Relaxed crystal structures

ThPdBi (F-43m), relaxed in r2SCAN+rVV10:
{"group": "F-43m", "cell": {"a": 6.842}, "sites": [["Th", "4a", 0, 0, 0], ["Bi", "4b", 0.5, 0.5, 0.5], ["Pd", "4c", 0.25, 0.25, 0.25]]}

Th2Pd2Bi (P4/mbm), relaxed in r2SCAN+rVV10:
{"group": "P4/mbm", "cell": {"a": 7.804, "c": 3.993}, "sites": [["Th", "4h", 0.1737, 0.6737, 0.5], ["Pd", "4g", 0.3746, 0.8746, 0], ["Bi", "2a", 0, 0, 0]]}

Sc3Pd2Bi3 (P3m1), relaxed in r2SCAN+rVV10:
{"group": "P3m1", "cell": {"a": 4.492, "c": 10.84}, "sites": [["Sc", "1a", 0, 0, 0], ["Sc", "1c", "2/3", "1/3", 0.3427], ["Sc", "1b", "1/3", "2/3", 0.6953], ["Bi", "1a", 0, 0, 0.5148], ["Bi", "1c", "2/3", "1/3", 0.8579], ["Bi", "1b", "1/3", "2/3", 0.1601], ["Pd", "1a", 0, 0, 0.258], ["Pd", "1c", "2/3", "1/3", 0.5993]]}

YPd2Bi (Fm-3m), relaxed in PBE:
{"group": "Fm-3m", "cell": {"a": 6.948}, "sites": [["Y", "4a", 0, 0, 0], ["Bi", "4b", 0.5, 0.5, 0.5], ["Pd", "8c", 0.25, 0.25, 0.25]]}

Pa2Pd2Bi (P4/mbm), relaxed in r2SCAN+rVV10:
{"group": "P4/mbm", "cell": {"a": 7.582, "c": 3.91}, "sites": [["Pa", "4h", 0.1716, 0.6716, 0.5], ["Pd", "4g", 0.372, 0.872, 0], ["Bi", "2a", 0, 0, 0]]}

ThPdBi (P-62m), relaxed in r2SCAN+rVV10:
{"group": "P-62m", "cell": {"a": 7.779, "c": 4.311}, "sites": [["Th", "3f", 0.6221, 0, 0], ["Bi", "3g", 0.2821, 0, 0.5], ["Pd", "1a", 0, 0, 0], ["Pd", "2d", "1/3", "2/3", 0.5]]}

ThPdPb (P-62m), relaxed in r2SCAN+rVV10:
{"group": "P-62m", "cell": {"a": 7.607, "c": 4.354}, "sites": [["Th", "3f", 0.5965, 0, 0], ["Pb", "3g", 0.2604, 0, 0.5], ["Pd", "1a", 0, 0, 0], ["Pd", "2d", "1/3", "2/3", 0.5]]}

CePdBi (F-43m), relaxed in r2SCAN+rVV10:
{"group": "F-43m", "cell": {"a": 6.827}, "sites": [["Ce", "4a", 0, 0, 0], ["Bi", "4b", 0.5, 0.5, 0.5], ["Pd", "4c", 0.25, 0.25, 0.25]]}

PaPdBi (F-43m), relaxed in r2SCAN+rVV10:
{"group": "F-43m", "cell": {"a": 6.703}, "sites": [["Pa", "4a", 0, 0, 0], ["Bi", "4b", 0.5, 0.5, 0.5], ["Pd", "4c", 0.25, 0.25, 0.25]]}
